Relaxed structures from a DFT study of the reaction Ru(cymene)(tmm)* → Ru(cyclo[C(CH(CH3)2)CHCHC(CH2)CHCH])(tmm)* + H* on Ru(0001) precovered with 10.1 H per nm²

They can include metastable forms and reference structures, such as a clean host or a free molecule. Learned potentials proposed many of the starting structures, and made any amorphous part.

A slab (H16Ru100), relaxed in rev-vdW-DF2 with the first 50 atoms held:
116
Lattice="13.5531 0 0 -6.7765 11.7373 0 0 0 25" pbc="T T F"
Ru 0 1.565 6
Ru 2.711 1.565 6
Ru 5.421 1.565 6
Ru 8.132 1.565 6
Ru 10.842 1.565 6
Ru -1.355 3.912 6
Ru 1.355 3.912 6
Ru 4.066 3.912 6
Ru 6.777 3.912 6
Ru 9.487 3.912 6
Ru -2.711 6.26 6
Ru 0 6.26 6
Ru 2.711 6.26 6
Ru 5.421 6.26 6
Ru 8.132 6.26 6
Ru -4.066 8.607 6
Ru -1.355 8.607 6
Ru 1.355 8.607 6
Ru 4.066 8.607 6
Ru 6.776 8.607 6
Ru -5.421 10.955 6
Ru -2.711 10.955 6
Ru 0 10.955 6
Ru 2.711 10.955 6
Ru 5.421 10.955 6
Ru 1.355 0.782 8.138
Ru 4.066 0.782 8.138
Ru 6.777 0.782 8.138
Ru 9.487 0.782 8.138
Ru 12.198 0.782 8.138
Ru 0 3.13 8.138
Ru 2.711 3.13 8.138
Ru 5.421 3.13 8.138
Ru 8.132 3.13 8.138
Ru 10.843 3.13 8.138
Ru -1.355 5.477 8.138
Ru 1.355 5.477 8.138
Ru 4.066 5.477 8.138
Ru 6.777 5.477 8.138
Ru 9.487 5.477 8.138
Ru -2.711 7.825 8.138
Ru 0 7.825 8.138
Ru 2.711 7.825 8.138
Ru 5.421 7.825 8.138
Ru 8.132 7.825 8.138
Ru -4.066 10.172 8.138
Ru -1.355 10.172 8.138
Ru 1.355 10.172 8.138
Ru 4.066 10.172 8.138
Ru 6.777 10.172 8.138
Ru 0 1.564 10.268
Ru 2.71 1.564 10.268
Ru 5.422 1.564 10.262
Ru 8.133 1.564 10.264
Ru 10.842 1.564 10.268
Ru -1.355 3.915 10.258
Ru 1.355 3.915 10.258
Ru 4.068 3.916 10.263
Ru 6.778 3.911 10.259
Ru 9.486 3.915 10.262
Ru -2.704 6.262 10.261
Ru 0.001 6.259 10.27
Ru 2.706 6.257 10.25
Ru 5.421 6.26 10.265
Ru 8.137 6.256 10.262
Ru -4.062 8.604 10.258
Ru -1.354 8.6 10.26
Ru 1.357 8.603 10.266
Ru 4.067 8.607 10.264
Ru 6.779 8.606 10.27
Ru -5.418 10.954 10.271
Ru -2.704 10.953 10.263
Ru -0.001 10.953 10.265
Ru 2.709 10.954 10.268
Ru 5.424 10.954 10.271
Ru -1.357 5.487 12.325
Ru 1.355 5.488 12.325
Ru 4.032 5.501 12.342
Ru 9.526 5.495 12.345
Ru -2.703 7.819 12.323
Ru -0.007 7.821 12.326
Ru 2.705 7.793 12.341
Ru -1.351 10.13 12.345
Ru 1.354 0.782 12.392
Ru 4.064 0.759 12.392
Ru 6.778 0.76 12.391
Ru 9.494 0.778 12.391
Ru 12.199 0.784 12.391
Ru 5.401 3.139 12.388
Ru 8.152 3.141 12.389
Ru 0.002 3.168 12.361
Ru 2.699 3.16 12.362
Ru 10.856 3.159 12.361
Ru 6.775 5.499 12.392
Ru 5.407 7.816 12.363
Ru 8.168 7.822 12.363
Ru -4.044 10.143 12.363
Ru 1.334 10.142 12.366
Ru 4.063 10.149 12.392
Ru 6.783 10.167 12.395
H 0.001 0.004 13.438
H -1.351 2.41 13.421
H 1.354 2.409 13.421
H 4.06 2.367 13.415
H 6.773 2.354 13.402
H 9.489 2.374 13.423
H 5.399 4.71 13.41
H 8.145 4.711 13.412
H 6.78 7.02 13.425
H 2.678 9.34 13.418
H -5.374 9.36 13.433
H 5.402 9.373 13.433
H -4.046 11.725 13.426
H -1.355 11.713 13.421
H 1.337 11.724 13.424
H 4.061 11.734 13.43
